Relaxed structures from a DFT study of RhCl(PF3) adsorbed on Rh(211)

They can include metastable forms and reference structures, such as a clean host or a free molecule. Learned potentials proposed many of the starting structures, and made any amorphous part.

A slab (ClF3PRh73), relaxed in rev-vdW-DF2 with the first 36 atoms held:
78
Lattice="10.4379 0 0 -2.0876 10.227 0 0 0 25" pbc="T T F"
Rh 9.394 0.852 6
Rh 7.307 2.557 6
Rh 5.219 4.261 6
Rh 3.131 5.966 6
Rh 1.044 7.67 6
Rh -1.044 9.375 6
Rh 3.479 0 6.778
Rh 1.392 1.704 6.778
Rh -0.696 3.409 6.778
Rh 7.654 5.114 6.778
Rh 5.567 6.818 6.778
Rh 3.479 8.523 6.778
Rh 5.915 0.852 7.556
Rh 3.827 2.557 7.556
Rh 1.74 4.261 7.556
Rh -0.348 5.966 7.556
Rh 8.002 7.67 7.556
Rh 5.915 9.375 7.556
Rh 0 0 8.334
Rh 8.35 1.704 8.334
Rh 6.263 3.409 8.334
Rh 4.175 5.114 8.334
Rh 2.088 6.818 8.334
Rh 0 8.523 8.334
Rh 2.436 0.852 9.112
Rh 0.348 2.557 9.112
Rh 8.698 4.261 9.112
Rh 6.611 5.966 9.112
Rh 4.523 7.67 9.112
Rh 2.436 9.375 9.112
Rh 6.959 0 9.89
Rh 4.871 1.704 9.89
Rh 2.783 3.409 9.89
Rh 0.696 5.114 9.89
Rh -1.392 6.818 9.89
Rh 6.959 8.523 9.89
Rh 7.303 2.551 10.648
Rh 3.127 5.944 10.641
Rh 1.032 7.658 10.648
Rh 9.38 0.839 10.651
Rh 5.209 4.246 10.652
Rh -1.059 9.357 10.667
Rh 1.371 1.688 11.395
Rh 9.723 3.389 11.399
Rh 7.638 5.091 11.398
Rh 5.55 6.794 11.405
Rh 3.456 8.5 11.411
Rh 1.374 10.205 11.402
Rh 5.912 0.85 12.176
Rh 3.826 2.56 12.175
Rh 1.718 4.276 12.201
Rh -0.351 5.964 12.181
Rh 8.013 7.655 12.207
Rh 5.911 9.37 12.178
Rh 10.427 0 13.029
Rh 8.345 1.704 13.041
Rh 6.26 3.408 13.038
Rh 4.172 5.113 13.03
Rh 2.111 6.816 12.994
Rh -0.01 8.55 13.025
Rh 2.421 0.869 13.692
Rh 0.341 2.541 13.69
Rh 8.676 4.239 13.689
Rh 6.603 5.957 13.694
Rh 4.521 7.657 13.715
Rh 2.421 9.36 13.752
Rh 4.838 1.675 14.409
Rh 2.762 3.366 14.412
Rh 6.915 8.491 14.421
Rh 4.839 10.18 14.411
Rh 0.705 5.069 14.45
Rh 8.984 6.803 14.48
Rh 1.075 7.714 15.292
Cl -0.215 5.992 16.448
F 1.871 0.246 16.529
P 0.874 9.334 16.701
F 4.168 0.035 17.142
F 0.442 8.885 18.158

A slab (ClF3PRh73), relaxed in rev-vdW-DF2 with the first 36 atoms held:
78
Lattice="10.4379 0 0 -2.0876 10.227 0 0 0 25" pbc="T T F"
Rh 9.394 0.852 6
Rh 7.307 2.557 6
Rh 5.219 4.261 6
Rh 3.131 5.966 6
Rh 1.044 7.67 6
Rh -1.044 9.375 6
Rh 3.479 0 6.778
Rh 1.392 1.704 6.778
Rh -0.696 3.409 6.778
Rh 7.654 5.114 6.778
Rh 5.567 6.818 6.778
Rh 3.479 8.523 6.778
Rh 5.915 0.852 7.556
Rh 3.827 2.557 7.556
Rh 1.74 4.261 7.556
Rh -0.348 5.966 7.556
Rh 8.002 7.67 7.556
Rh 5.915 9.375 7.556
Rh 0 0 8.334
Rh 8.35 1.704 8.334
Rh 6.263 3.409 8.334
Rh 4.175 5.114 8.334
Rh 2.088 6.818 8.334
Rh 0 8.523 8.334
Rh 2.436 0.852 9.112
Rh 0.348 2.557 9.112
Rh 8.698 4.261 9.112
Rh 6.611 5.966 9.112
Rh 4.523 7.67 9.112
Rh 2.436 9.375 9.112
Rh 6.959 0 9.89
Rh 4.871 1.704 9.89
Rh 2.783 3.409 9.89
Rh 0.696 5.114 9.89
Rh -1.392 6.818 9.89
Rh 6.959 8.523 9.89
Rh 9.373 0.844 10.641
Rh 5.214 4.256 10.648
Rh -1.054 9.361 10.648
Rh 7.294 2.544 10.652
Rh 3.121 5.95 10.651
Rh 1.029 7.652 10.667
Rh 1.375 1.677 11.411
Rh 9.722 3.388 11.405
Rh 7.636 5.092 11.398
Rh 5.551 6.796 11.399
Rh 3.467 8.499 11.395
Rh 1.374 10.205 11.402
Rh 5.918 0.851 12.175
Rh 3.825 2.554 12.176
Rh 1.736 4.257 12.178
Rh -0.365 5.973 12.207
Rh 8.002 7.667 12.181
Rh 5.933 9.357 12.201
Rh 10.431 0.022 12.994
Rh 8.35 1.702 13.03
Rh 6.263 3.406 13.038
Rh 4.176 5.109 13.041
Rh 2.09 6.807 13.029
Rh 0.029 8.518 13.025
Rh 0.335 2.553 13.715
Rh 8.691 4.252 13.694
Rh 6.593 5.94 13.689
Rh 4.509 7.66 13.69
Rh 2.455 9.364 13.692
Rh 2.424 0.835 13.752
Rh 4.849 1.667 14.409
Rh 2.744 3.368 14.411
Rh 0.673 5.064 14.421
Rh 4.833 10.198 14.412
Rh 9.044 6.754 14.48
Rh 6.914 8.523 14.45
Rh -1.01 9.416 15.291
Cl 8.002 7.805 16.448
F 1.953 8.714 16.532
P 0.616 9.551 16.702
F 3.366 0.695 17.142
F 0.261 9.038 18.158

A slab (ClF3PRh73), relaxed in rev-vdW-DF2 with the first 36 atoms held:
78
Lattice="10.4379 0 0 -2.0876 10.227 0 0 0 25" pbc="T T F"
Rh 9.394 0.852 6
Rh 7.307 2.557 6
Rh 5.219 4.261 6
Rh 3.131 5.966 6
Rh 1.044 7.67 6
Rh -1.044 9.375 6
Rh 3.479 0 6.778
Rh 1.392 1.704 6.778
Rh -0.696 3.409 6.778
Rh 7.654 5.114 6.778
Rh 5.567 6.818 6.778
Rh 3.479 8.523 6.778
Rh 5.915 0.852 7.556
Rh 3.827 2.557 7.556
Rh 1.74 4.261 7.556
Rh -0.348 5.966 7.556
Rh 8.002 7.67 7.556
Rh 5.915 9.375 7.556
Rh 0 0 8.334
Rh 8.35 1.704 8.334
Rh 6.263 3.409 8.334
Rh 4.175 5.114 8.334
Rh 2.088 6.818 8.334
Rh 0 8.523 8.334
Rh 2.436 0.852 9.112
Rh 0.348 2.557 9.112
Rh 8.698 4.261 9.112
Rh 6.611 5.966 9.112
Rh 4.523 7.67 9.112
Rh 2.436 9.375 9.112
Rh 6.959 0 9.89
Rh 4.871 1.704 9.89
Rh 2.783 3.409 9.89
Rh 0.696 5.114 9.89
Rh -1.392 6.818 9.89
Rh 6.959 8.523 9.89
Rh 7.306 2.534 10.632
Rh 3.115 5.952 10.648
Rh 9.388 0.834 10.654
Rh 5.2 4.25 10.652
Rh 1.029 7.658 10.654
Rh -1.051 9.365 10.653
Rh 1.381 1.679 11.401
Rh 9.728 3.384 11.404
Rh 7.632 5.09 11.406
Rh 5.548 6.792 11.401
Rh 3.46 8.5 11.396
Rh 1.375 10.203 11.401
Rh 5.91 0.855 12.187
Rh 3.836 2.542 12.192
Rh 1.748 4.256 12.18
Rh -0.35 5.965 12.18
Rh 7.995 7.66 12.183
Rh 5.908 9.377 12.188
Rh 0.001 0 13.041
Rh 8.346 1.708 13.017
Rh 6.281 3.407 12.985
Rh 4.171 5.138 13.045
Rh 2.083 6.816 13.023
Rh -0.003 8.523 13.044
Rh 2.428 0.852 13.702
Rh 0.352 2.549 13.699
Rh 8.706 4.246 13.708
Rh 6.601 5.95 13.748
Rh 4.51 7.678 13.697
Rh 2.428 9.351 13.693
Rh 2.755 3.404 14.441
Rh 0.667 5.074 14.417
Rh 9.014 6.771 14.418
Rh 6.932 8.483 14.416
Rh 4.859 10.182 14.426
Rh 4.839 1.646 14.463
Rh 5.21 4.224 15.262
Cl 5.865 2.223 16.479
F 3.377 6.63 16.526
P 4.542 5.59 16.783
F 5.577 6.597 17.43
F 3.974 4.978 18.124

A slab (ClF3PRh73), relaxed in rev-vdW-DF2 with the first 36 atoms held:
78
Lattice="10.4379 0 0 -2.0876 10.227 0 0 0 25" pbc="T T F"
Rh 9.394 0.852 6
Rh 7.307 2.557 6
Rh 5.219 4.261 6
Rh 3.131 5.966 6
Rh 1.044 7.67 6
Rh -1.044 9.375 6
Rh 3.479 0 6.778
Rh 1.392 1.704 6.778
Rh -0.696 3.409 6.778
Rh 7.654 5.114 6.778
Rh 5.567 6.818 6.778
Rh 3.479 8.523 6.778
Rh 5.915 0.852 7.556
Rh 3.827 2.557 7.556
Rh 1.74 4.261 7.556
Rh -0.348 5.966 7.556
Rh 8.002 7.67 7.556
Rh 5.915 9.375 7.556
Rh 0 0 8.334
Rh 8.35 1.704 8.334
Rh 6.263 3.409 8.334
Rh 4.175 5.114 8.334
Rh 2.088 6.818 8.334
Rh 0 8.523 8.334
Rh 2.436 0.852 9.112
Rh 0.348 2.557 9.112
Rh 8.698 4.261 9.112
Rh 6.611 5.966 9.112
Rh 4.523 7.67 9.112
Rh 2.436 9.375 9.112
Rh 6.959 0 9.89
Rh 4.871 1.704 9.89
Rh 2.783 3.409 9.89
Rh 0.696 5.114 9.89
Rh -1.392 6.818 9.89
Rh 6.959 8.523 9.89
Rh 9.378 0.838 10.648
Rh 1.043 7.648 10.633
Rh 7.292 2.545 10.654
Rh 5.212 4.252 10.653
Rh 3.125 5.947 10.654
Rh -1.063 9.363 10.652
Rh 1.372 1.679 11.401
Rh 9.723 3.387 11.396
Rh 7.638 5.09 11.401
Rh 5.556 6.792 11.401
Rh 3.466 8.498 11.404
Rh 1.369 10.203 11.406
Rh 5.913 0.852 12.18
Rh 3.82 2.547 12.183
Rh 1.733 4.264 12.187
Rh -0.353 5.969 12.187
Rh 8.012 7.656 12.192
Rh 5.924 9.37 12.18
Rh -0.004 0.024 13.045
Rh 8.346 1.702 13.023
Rh 6.26 3.409 13.044
Rh 4.176 5.114 13.041
Rh 2.083 6.822 13.017
Rh 0.019 8.521 12.986
Rh 2.426 0.837 13.748
Rh 0.335 2.565 13.697
Rh 8.69 4.238 13.693
Rh 6.603 5.965 13.702
Rh 4.528 7.663 13.699
Rh 2.443 9.36 13.708
Rh 4.839 1.657 14.418
Rh 2.757 3.37 14.416
Rh 0.684 5.068 14.426
Rh 6.93 8.518 14.441
Rh 4.842 10.188 14.417
Rh 9.014 6.76 14.464
Rh -1.054 9.339 15.262
F 9.655 1.535 16.521
Cl -0.411 7.34 16.486
P 0.368 0.481 16.783
F 1.409 1.473 17.441
F 8.133 10.097 18.116

A slab (ClF3PRh73), relaxed in rev-vdW-DF2 with the first 36 atoms held:
78
Lattice="10.4379 0 0 -2.0876 10.227 0 0 0 25" pbc="T T F"
Rh 9.394 0.852 6
Rh 7.307 2.557 6
Rh 5.219 4.261 6
Rh 3.131 5.966 6
Rh 1.044 7.67 6
Rh -1.044 9.375 6
Rh 3.479 0 6.778
Rh 1.392 1.704 6.778
Rh -0.696 3.409 6.778
Rh 7.654 5.114 6.778
Rh 5.567 6.818 6.778
Rh 3.479 8.523 6.778
Rh 5.915 0.852 7.556
Rh 3.827 2.557 7.556
Rh 1.74 4.261 7.556
Rh -0.348 5.966 7.556
Rh 8.002 7.67 7.556
Rh 5.915 9.375 7.556
Rh 0 0 8.334
Rh 8.35 1.704 8.334
Rh 6.263 3.409 8.334
Rh 4.175 5.114 8.334
Rh 2.088 6.818 8.334
Rh 0 8.523 8.334
Rh 2.436 0.852 9.112
Rh 0.348 2.557 9.112
Rh 8.698 4.261 9.112
Rh 6.611 5.966 9.112
Rh 4.523 7.67 9.112
Rh 2.436 9.375 9.112
Rh 6.959 0 9.89
Rh 4.871 1.704 9.89
Rh 2.783 3.409 9.89
Rh 0.696 5.114 9.89
Rh -1.392 6.818 9.89
Rh 6.959 8.523 9.89
Rh 3.123 5.945 10.646
Rh 1.032 7.654 10.65
Rh 9.39 0.844 10.652
Rh 7.3 2.544 10.653
Rh 5.208 4.245 10.657
Rh -1.052 9.365 10.651
Rh 1.383 1.682 11.405
Rh 9.734 3.379 11.403
Rh 7.641 5.084 11.404
Rh 5.552 6.799 11.398
Rh 3.458 8.507 11.393
Rh 1.382 10.197 11.437
Rh 5.901 0.846 12.195
Rh 3.821 2.559 12.193
Rh 1.753 4.238 12.198
Rh -0.354 5.956 12.175
Rh 7.998 7.67 12.175
Rh 5.908 9.365 12.174
Rh -0.001 0.007 13.043
Rh 8.343 1.705 13.038
Rh 6.247 3.406 13.026
Rh 4.208 5.114 13.042
Rh 2.075 6.827 12.955
Rh -0.019 8.513 13.013
Rh 2.423 0.832 13.696
Rh 0.333 2.55 13.705
Rh 8.701 4.247 13.699
Rh 6.63 5.951 13.712
Rh 4.539 7.647 13.705
Rh 2.416 9.35 13.788
Rh 4.85 1.665 14.427
Rh 0.661 5.104 14.429
Rh 9.021 6.778 14.415
Rh 6.939 8.481 14.413
Rh 4.868 10.205 14.412
Rh 2.768 3.403 14.558
Rh 2.974 6.017 15.175
Cl 2.516 8.202 15.94
P 2.889 3.041 16.666
F 2.984 1.57 17.24
F 4.078 3.669 17.498
F 1.705 3.533 17.592
